Relaxed point defects in SiS2 (I-42d)

Each is one defect in a periodic cell, named by the atoms that it adds and removes. Nearby atoms may have rearranged, and its site needn't be the most stable one. Unless it was free, the lattice is the bulk crystal's, which may come from another functional.

One S vacancy (S31Si16, charge +2), relaxed in r2SCAN+rVV10:
47
Lattice="-10.9218 0 0 0 -10.9218 0 -5.4609 -5.4609 8.7241" pbc="T T T"
Si -10.88 -5.519 0.138
Si -5.454 -5.502 0.057
S -1.246 -1.45 0.8
S -6.689 -1.345 1.004
S -4.235 -9.563 1.094
S -9.619 -4.107 1.092
S -4.225 -4.101 1.091
S -6.69 -6.857 1.166
S -1.225 -6.78 1.362
Si -10.887 -2.682 2.027
Si -5.454 -2.695 2.118
Si -5.475 -8.241 2.218
S -9.586 -12.286 3.099
S -4.1 -12.356 3.199
Si -11.309 -7.468 3.17
S -6.857 -3.877 3.213
S -12.269 -3.849 3.169
S -9.27 -6.977 3.287
S -6.784 -9.49 3.378
S -12.135 -9.408 3.401
S -4.094 -7.088 3.365
Si -8.239 -13.524 4.228
Si -2.731 -13.577 4.263
Si -2.825 -8.431 4.417
Si -8.103 -8.312 4.53
S -12.376 -6.936 5.28
S -3.944 -4.121 5.269
S -9.501 -3.974 5.307
S -6.996 -12.285 5.43
S -12.451 -12.304 5.467
S -4.034 -9.678 5.587
S -9.403 -9.54 5.628
S -6.917 -6.713 5.629
Si -13.568 -5.34 6.376
Si -8.292 -5.213 6.484
Si -8.193 -11.005 6.635
Si -13.691 -11.05 6.662
S -6.694 -15.161 7.52
S -12.252 -15.082 7.531
S -9.567 -6.56 7.524
S -14.736 -6.652 7.642
S -9.558 -12.224 7.705
S -12.308 -9.777 7.676
S -6.803 -9.814 7.722
Si -5.86 -6.182 7.731
S -15.036 -12.291 7.785
Si -10.937 -16.332 8.684

One S vacancy (S31Si16, charge -2), loosely relaxed in r2SCAN+rVV10:
47
Lattice="-10.9218 0 0 0 -10.9218 0 -5.4609 -5.4609 8.7241" pbc="T T T"
Si -0.051 -5.425 0.027
Si -10.6 -10.884 0.206
S -1.192 -1.459 1.018
S -4.312 -9.566 1.089
S -6.711 -6.816 1.064
S -9.689 -4.088 1.095
S -4.242 -4.113 1.109
S -6.702 -1.402 1.1
S -1.262 -6.659 1.178
Si -10.732 -8.224 1.913
Si -5.526 -8.198 2.187
Si -10.945 -2.727 2.168
Si -5.459 -2.737 2.2
S -12.261 -9.393 3.126
S -6.962 -9.369 3.227
S -9.557 -12.422 3.28
S -4.058 -12.442 3.251
S -4.139 -7.016 3.278
S -12.233 -3.968 3.348
S -6.817 -3.949 3.309
S -9.631 -6.861 3.397
Si -2.672 -8.262 4.266
Si -8.205 -13.638 4.387
Si -8.268 -8.073 4.371
Si -13.637 -2.758 4.377
S -12.41 -6.843 5.338
S -3.937 -9.595 5.41
S -9.433 -9.546 5.445
S -3.951 -4.122 5.435
S -12.437 -12.303 5.486
S -6.972 -12.271 5.461
S -6.969 -6.841 5.525
S -9.381 -4.097 5.504
Si -8.186 -10.874 6.535
Si -13.704 -5.606 6.489
Si -13.686 -10.94 6.55
Si -8.105 -5.404 6.641
S -15.092 -6.831 7.4
S -9.53 -12.121 7.648
S -12.296 -9.701 7.622
S -6.793 -9.645 7.563
S -9.565 -6.653 7.64
S -12.412 -15.241 7.655
S -6.75 -15.184 7.744
S -15.045 -12.142 7.668
Si -10.929 -10.917 8.716
Si -10.973 -5.477 8.71

One S vacancy (S31Si16, charge +1, atomic moments summing to 0.5 μB), loosely relaxed in r2SCAN+rVV10:
47
Lattice="-10.9218 0 0 0 -10.9218 0 -5.4609 -5.4609 8.7241" pbc="T T T"
Si -5.462 -10.887 0.001
Si -10.918 -5.477 0.028
Si -5.435 -5.47 0.023
S -4.201 -9.567 1.104
S -1.221 -6.882 1.082
S -6.652 -6.849 1.114
S -9.699 -4.089 1.079
S -4.211 -4.1 1.102
S -6.668 -1.36 1.071
S -1.251 -1.31 1.084
Si -10.936 -2.714 2.133
Si -5.434 -8.214 2.203
Si -5.445 -2.725 2.169
Si -11.342 -7.416 2.979
S -9.57 -12.35 3.168
S -9.286 -6.94 3.16
S -4.089 -12.414 3.272
S -6.779 -9.456 3.316
S -12.167 -9.349 3.322
S -4.079 -7.024 3.34
S -12.27 -3.937 3.261
S -6.843 -3.927 3.252
Si -8.22 -13.58 4.282
Si -2.764 -8.318 4.417
Si -8.134 -8.243 4.413
Si -2.733 -2.726 4.351
S -6.983 -12.285 5.436
S -12.375 -6.847 5.36
S -3.948 -4.133 5.41
S -9.485 -4.015 5.362
S -12.422 -12.312 5.465
S -3.982 -9.642 5.515
S -9.42 -9.533 5.49
S -6.955 -6.775 5.554
Si -13.586 -5.423 6.498
Si -8.276 -5.314 6.486
Si -13.653 -10.995 6.606
Si -8.198 -10.933 6.554
S -6.727 -15.234 7.569
S -12.295 -15.105 7.648
S -9.541 -12.166 7.646
S -6.807 -9.72 7.627
S -14.801 -6.785 7.628
S -9.577 -6.609 7.565
S -15.012 -12.217 7.713
S -12.286 -9.73 7.656
Si -5.899 -6.242 7.919

One Si vacancy (S32Si15, charge -4), relaxed in r2SCAN+rVV10:
47
Lattice="-10.9218 0 0 0 -10.9218 0 -5.4609 -5.4609 8.7241" pbc="T T T"
Si -10.932 -5.463 0.025
S -4.245 -9.578 1.134
S -9.652 -9.5 1.075
S -6.689 -6.843 1.067
S -1.19 -6.815 1.12
S -9.751 -4.12 1.129
S -4.235 -4.097 1.082
S -1.315 -1.457 1.058
S -6.668 -1.365 1.106
Si -10.766 -8.249 2.105
Si -11.096 -2.674 2.101
Si -5.471 -8.208 2.195
Si -5.453 -2.719 2.197
S -9.565 -12.443 3.178
S -12.28 -9.401 3.201
S -4.078 -12.473 3.308
S -6.859 -9.378 3.289
S -4.11 -6.977 3.269
S -6.815 -3.948 3.268
S -9.613 -6.918 3.394
S -12.217 -3.998 3.418
Si -13.573 -8.181 4.321
Si -8.281 -2.744 4.312
Si -8.207 -8.111 4.394
Si -13.644 -2.817 4.408
S -12.381 -6.769 5.31
S -9.462 -4.163 5.314
S -7.016 -12.316 5.415
S -9.415 -9.573 5.44
S -3.924 -9.533 5.42
S -12.441 -12.273 5.451
S -6.979 -6.831 5.523
S -3.938 -4.114 5.534
Si -13.671 -10.911 6.523
Si -8.184 -10.93 6.515
Si -13.696 -5.622 6.62
Si -8.121 -5.292 6.606
S -12.248 -15.201 7.586
S -6.867 -15.091 7.625
S -15.026 -12.13 7.606
S -9.547 -12.147 7.645
S -12.294 -9.696 7.641
S -6.816 -9.714 7.589
S -9.554 -6.636 7.598
S -14.909 -6.752 7.678
Si -10.924 -10.922 8.721
Si -10.911 -5.463 8.694

One Si vacancy (S32Si15, charge -3, atomic moments summing to 0.6 μB), relaxed in r2SCAN+rVV10:
47
Lattice="-10.9218 0 0 0 -10.9218 0 -5.4609 -5.4609 8.7241" pbc="T T T"
Si -0.013 -5.464 0.002
S -9.667 -9.496 1.008
S -1.27 -1.443 1.024
S -4.243 -9.572 1.144
S -6.691 -6.835 1.076
S -1.217 -6.813 1.097
S -9.742 -4.13 1.113
S -4.228 -4.103 1.081
S -6.665 -1.366 1.114
Si -10.838 -8.257 2.075
Si -11.059 -2.686 2.091
Si -5.475 -8.199 2.198
Si -5.442 -2.726 2.194
S -9.557 -12.456 3.188
S -12.298 -9.41 3.209
S -4.058 -12.465 3.287
S -6.869 -9.386 3.279
S -9.623 -6.961 3.329
S -4.113 -6.965 3.277
S -6.799 -3.957 3.272
S -12.223 -3.995 3.386
Si -13.593 -8.172 4.33
Si -8.257 -2.755 4.317
Si -8.22 -8.135 4.389
Si -13.631 -2.8 4.397
S -9.437 -4.171 5.342
S -12.433 -12.268 5.45
S -7.004 -12.324 5.423
S -9.427 -9.584 5.434
S -3.931 -9.519 5.439
S -12.398 -6.782 5.372
S -6.99 -6.838 5.509
S -3.936 -4.099 5.526
Si -13.666 -10.908 6.526
Si -8.19 -10.94 6.514
Si -13.685 -5.557 6.637
Si -8.124 -5.333 6.627
S -12.234 -15.174 7.604
S -9.553 -12.155 7.639
S -15.028 -12.135 7.596
S -12.289 -9.694 7.641
S -6.824 -9.713 7.583
S -9.555 -6.65 7.617
S -6.874 -15.093 7.664
S -14.915 -6.686 7.746
Si -10.921 -10.924 8.721
Si -10.907 -5.462 8.716

One interstitial S atom (S33Si16, charge -2), relaxed in r2SCAN+rVV10:
49
Lattice="-10.9218 0 0 0 -10.9218 0 -5.4609 -5.4609 8.7241" pbc="T T T"
Si -10.838 -0.187 0.127
Si -0.331 -5.302 0.266
S -1.235 -7.316 0.628
S -6.76 -6.79 0.908
S -4.351 -4.06 0.908
S -4.197 -9.492 0.975
S -9.637 -4.096 1.058
S -9.648 -9.7 1.188
S -1.166 -1.466 1.217
S -6.616 -1.291 1.158
S -1.567 -4.647 1.913
Si -5.472 -8.101 1.998
Si -10.984 -8.273 2.057
Si -5.428 -2.753 2.168
Si -11.054 -3.085 2.322
S -4.096 -6.859 3.047
S -6.828 -9.349 3.077
S -9.647 -6.954 3.122
S -9.428 -12.553 3.18
S -3.96 -12.507 3.205
S -12.341 -9.403 3.283
S -6.713 -3.993 3.304
Si -8.248 -8.179 4.174
Si -2.803 -8.091 4.239
Si -8.113 -2.73 4.338
S -11.733 -3.454 4.406
Si -13.632 -13.54 4.617
S -9.44 -9.587 5.215
S -6.956 -6.917 5.308
S -12.494 -6.713 5.306
S -4.144 -9.3 5.351
S -6.925 -12.295 5.465
S -12.662 -11.924 5.597
S -9.215 -4.136 5.552
S -4.011 -4.003 5.612
Si -8.198 -10.861 6.414
Si -8.073 -5.599 6.541
Si -13.944 -10.621 6.613
Si -13.679 -5.447 6.553
S -6.874 -9.615 7.423
S -9.677 -12.025 7.456
S -6.688 -15.386 7.644
S -12.252 -15.194 7.634
S -15.226 -11.883 7.645
S -12.424 -9.454 7.607
S -9.523 -6.76 7.608
S -14.901 -6.773 7.685
Si -11.078 -10.803 8.535
Si -10.854 -5.482 8.689

One interstitial Si atom (S32Si17, charge +4), relaxed in r2SCAN+rVV10:
49
Lattice="-10.9218 0 0 0 -10.9218 0 -5.4609 -5.4609 8.7241" pbc="T T T"
Si -5.508 -10.894 0.131
Si -10.872 -5.485 0.132
S -9.754 -9.649 1.132
S -4.174 -9.58 1.089
S -1.286 -6.807 1.081
S -6.626 -6.737 1.108
S -9.682 -4.05 1.11
S -4.135 -4.018 1.134
S -1.324 -1.456 1.145
S -6.694 -1.419 1.101
Si -10.97 -8.194 2.175
Si -5.41 -8.177 2.168
Si -10.926 -2.871 2.347
Si -5.449 -2.595 2.339
S -6.825 -9.424 3.17
S -9.554 -6.941 3.172
S -9.614 -12.432 3.305
S -12.301 -9.431 3.268
S -4.064 -6.942 3.253
S -6.759 -3.948 3.306
S -4.024 -12.354 3.355
S -12.342 -4.037 3.367
Si -8.19 -8.183 4.227
Si -8.184 -13.648 4.359
Si -2.737 -8.193 4.363
Si -13.651 -13.657 4.491
S -6.965 -12.219 5.407
S -3.985 -9.553 5.449
S -9.492 -9.491 5.353
S -6.886 -6.888 5.361
S -9.407 -4.151 5.412
S -12.409 -12.296 5.548
S -12.417 -6.864 5.48
S -3.976 -4.102 5.539
Si -8.325 -10.91 6.369
Si -8.051 -5.463 6.375
Si -13.662 -10.878 6.543
Si -13.65 -5.508 6.553
S -12.2 -15.21 7.601
S -6.87 -15.144 7.612
S -9.497 -12.155 7.609
S -15.097 -12.095 7.609
S -12.261 -9.636 7.62
S -6.901 -9.596 7.575
S -9.463 -6.777 7.582
S -15.037 -6.742 7.647
Si -10.942 -10.966 8.579
Si -5.439 -5.411 8.599
Si -8.186 -8.197 8.72

One interstitial Si atom (S32Si17, charge +3, atomic moments summing to 0.6 μB), loosely relaxed in r2SCAN+rVV10:
49
Lattice="-10.9218 0 0 0 -10.9218 0 -5.4609 -5.4609 8.7241" pbc="T T T"
Si -5.516 -10.963 0.096
Si -10.867 -5.417 0.101
Si -2.722 -2.736 0.399
S -6.772 -6.883 1.048
S -4.245 -9.61 1.096
S -9.611 -9.508 1.069
S -1.218 -6.783 1.089
S -9.599 -4.032 1.089
S -6.783 -1.437 1.076
S -4.394 -4.203 1.163
S -1.065 -1.265 1.16
Si -10.891 -8.162 2.168
Si -5.491 -8.215 2.163
Si -10.803 -2.756 2.276
Si -5.576 -2.7 2.272
S -4.046 -12.423 3.141
S -12.326 -3.955 3.148
S -12.267 -9.42 3.197
S -4.104 -6.959 3.185
S -6.837 -9.448 3.268
S -9.531 -6.925 3.259
S -9.538 -12.407 3.383
S -6.828 -3.971 3.388
Si -8.191 -8.188 4.324
Si -2.733 -8.192 4.27
Si -2.73 -2.729 4.348
Si -8.188 -13.651 4.479
S -12.439 -12.291 5.425
S -9.487 -9.508 5.434
S -3.989 -9.547 5.354
S -12.401 -6.852 5.367
S -3.943 -4.105 5.411
S -6.964 -12.232 5.529
S -6.898 -6.886 5.453
S -9.411 -4.159 5.523
Si -13.694 -10.887 6.455
Si -8.324 -10.903 6.498
Si -13.61 -5.495 6.457
Si -8.055 -5.473 6.507
S -12.185 -15.242 7.555
S -6.808 -15.114 7.644
S -9.556 -12.178 7.649
S -15.11 -12.058 7.567
S -12.308 -9.687 7.563
S -14.986 -6.688 7.58
S -6.927 -9.583 7.696
S -9.446 -6.793 7.702
Si -16.241 -16.266 8.617
Si -11.062 -11.031 8.609

Si in place of one S atom (S31Si17, charge -2), loosely relaxed in r2SCAN+rVV10:
48
Lattice="-10.9218 0 0 0 -10.9218 0 -5.4609 -5.4609 8.7241" pbc="T T T"
Si -5.474 -5.469 0.001
Si -0.034 -5.493 0.039
Si -10.803 -10.826 0.083
S -1.237 -1.436 0.986
Si -9.307 -9.583 1.112
S -4.265 -9.562 1.092
S -6.702 -6.847 1.072
S -9.719 -4.103 1.094
S -4.25 -4.102 1.096
S -6.707 -1.349 1.092
S -1.236 -6.779 1.17
Si -10.798 -8.292 2.102
Si -10.951 -2.694 2.137
Si -5.474 -8.188 2.201
Si -5.478 -2.719 2.172
S -9.537 -12.404 3.214
S -4.094 -12.417 3.245
S -12.305 -9.404 3.262
S -4.115 -6.953 3.27
S -6.831 -3.952 3.259
S -12.261 -3.922 3.312
S -6.786 -9.38 3.363
S -9.624 -6.923 3.385
Si -2.728 -8.204 4.336
Si -8.241 -2.743 4.339
Si -2.735 -13.637 4.365
Si -8.241 -8.146 4.368
S -9.422 -9.59 5.441
S -12.455 -6.809 5.41
S -9.434 -4.113 5.43
S -3.967 -4.065 5.448
S -6.993 -12.329 5.451
S -12.455 -12.25 5.452
S -3.983 -9.542 5.467
S -6.984 -6.853 5.508
Si -8.193 -10.932 6.533
Si -13.703 -5.49 6.537
Si -13.698 -10.903 6.558
Si -8.184 -5.445 6.577
S -12.237 -15.182 7.531
S -15.084 -6.719 7.51
S -9.555 -12.151 7.648
S -12.289 -9.693 7.637
S -6.805 -9.721 7.593
S -9.579 -6.702 7.633
S -6.842 -15.167 7.656
S -15.004 -12.155 7.674
Si -10.937 -5.463 8.696

Si in place of one S atom (S31Si17, charge -1, atomic moments summing to 0.3 μB), relaxed in r2SCAN+rVV10:
48
Lattice="-10.9218 0 0 0 -10.9218 0 -5.4609 -5.4609 8.7241" pbc="T T T"
Si -10.853 -10.888 0.009
Si -5.473 -5.47 0.008
Si -0.02 -5.472 0.025
S -1.23 -1.415 1.009
S -4.272 -9.561 1.092
S -6.702 -6.838 1.096
S -1.226 -6.789 1.143
S -9.702 -4.099 1.093
S -4.251 -4.101 1.099
S -6.709 -1.36 1.078
Si -9.335 -9.629 1.152
Si -10.842 -8.226 2.149
Si -10.942 -2.711 2.146
Si -5.473 -8.189 2.207
Si -5.476 -2.717 2.172
S -9.564 -12.408 3.245
S -4.092 -12.413 3.242
S -12.297 -9.422 3.248
S -4.092 -6.967 3.27
S -12.275 -3.94 3.281
S -6.834 -3.941 3.269
S -6.793 -9.379 3.372
S -9.615 -6.909 3.398
Si -2.721 -8.222 4.34
Si -2.735 -2.722 4.347
Si -8.219 -13.642 4.354
Si -8.222 -8.137 4.391
S -12.43 -6.835 5.408
S -9.439 -4.085 5.436
S -3.96 -4.092 5.421
S -12.438 -12.283 5.451
S -6.983 -12.298 5.457
S -9.421 -9.563 5.461
S -3.964 -9.572 5.456
S -6.978 -6.821 5.505
Si -13.671 -10.93 6.548
Si -8.196 -10.919 6.549
Si -13.685 -5.507 6.503
Si -8.194 -5.423 6.561
S -15.092 -6.735 7.471
S -12.281 -15.18 7.551
S -6.845 -15.145 7.65
S -12.292 -9.707 7.636
S -6.812 -9.701 7.615
S -9.57 -6.675 7.63
S -15.02 -12.159 7.654
S -9.551 -12.15 7.656
Si -10.947 -5.454 8.7

S in place of one Si atom (S65Si31, charge +2), relaxed in r2SCAN+rVV10:
96
Lattice="0 -10.9218 -8.7241 -10.9218 0 -8.7241 10.9218 0 -8.7241" pbc="T T T"
S -1.378 -9.436 -22.894
Si 2.744 -8.241 -21.823
S -3.971 -9.571 -20.719
S 1.489 -9.566 -20.737
S -1.507 -6.835 -20.728
Si 2.715 -5.492 -19.639
S 4.094 -9.701 -18.557
S -6.829 -9.661 -18.51
S -1.365 -9.699 -18.547
S -4.098 -6.69 -18.538
S 1.362 -6.722 -18.538
S -1.362 -4.247 -18.536
Si -0.005 -5.492 -17.462
Si 5.455 -5.473 -17.455
S -9.762 -9.578 -16.412
S -4.214 -9.559 -16.375
S 1.226 -9.568 -16.36
S 6.673 -9.574 -16.363
S -6.68 -6.833 -16.35
S -1.233 -6.829 -16.35
S 4.228 -6.839 -16.366
S 1.261 -4.102 -16.403
S -1.185 -1.345 -16.404
S -4.262 -4.096 -16.344
Si -5.448 -8.206 -15.277
Si -0.004 -8.208 -15.277
Si 5.452 -8.198 -15.27
Si 0.098 -2.777 -15.252
Si 10.811 -8.146 -15.248
S -9.489 -7.037 -14.328
S -1.446 -3.888 -14.333
S -6.811 -9.455 -14.196
S -1.369 -9.439 -14.179
S 4.083 -9.425 -14.174
S -4.102 -6.984 -14.152
S 1.347 -6.962 -14.187
S 6.822 -6.973 -14.185
S 4.089 -3.959 -14.191
S -4.132 -1.477 -14.183
S 1.368 -1.488 -14.176
S -6.838 -3.954 -14.144
Si -2.698 -8.186 -13.093
Si 2.726 -8.171 -13.111
Si 8.161 -8.191 -13.069
Si 8.183 -2.761 -13.111
Si -2.759 -2.694 -13.097
Si 2.751 -2.736 -13.078
S 1.479 -9.554 -12.013
S -6.981 -6.834 -12.04
S -1.484 -6.819 -11.996
S 3.943 -6.831 -11.996
S -9.461 -4.132 -11.995
S -3.951 -4.109 -12.044
S 1.497 -4.091 -12.012
S 6.962 -4.099 -11.997
S -1.501 -1.368 -12.013
S 3.963 -1.358 -12.004
S -3.906 -9.505 -11.877
S -7.047 -1.45 -11.85
Si 2.766 -10.825 -10.935
Si -2.73 -5.452 -10.915
Si 2.722 -5.457 -10.91
Si 8.185 -5.468 -10.907
Si 8.134 -0.107 -10.935
Si -2.727 -0.003 -10.907
Si 2.718 -0.009 -10.909
S -1.354 -9.746 -9.785
S -4.102 -6.685 -9.841
S 1.348 -6.685 -9.82
S -6.835 -4.262 -9.839
S -1.379 -4.215 -9.822
S 4.083 -4.235 -9.816
S 6.814 -1.272 -9.779
S -9.59 -1.177 -9.781
S -4.104 -1.235 -9.838
S 1.359 -1.236 -9.824
Si 5.452 -5.463 -8.731
Si -0.008 -5.44 -8.744
Si -5.441 -0.007 -8.725
Si -0.003 -0.007 -8.731
Si 5.427 -0.007 -8.715
S -1.275 -6.822 -7.677
S -4.24 -4.103 -7.648
S 1.219 -4.104 -7.631
S -6.683 -1.365 -7.648
S -1.235 -1.368 -7.642
S 4.196 -1.373 -7.639
Si -5.46 -2.739 -6.554
Si -0.011 -2.729 -6.554
Si 5.428 -2.727 -6.542
S -1.361 -3.973 -5.462
S -4.093 -1.51 -5.459
S 1.352 -1.502 -5.446
Si 2.675 -2.76 -4.361
S -1.498 -1.376 -3.287
S -0.013 -0.001 -0.01
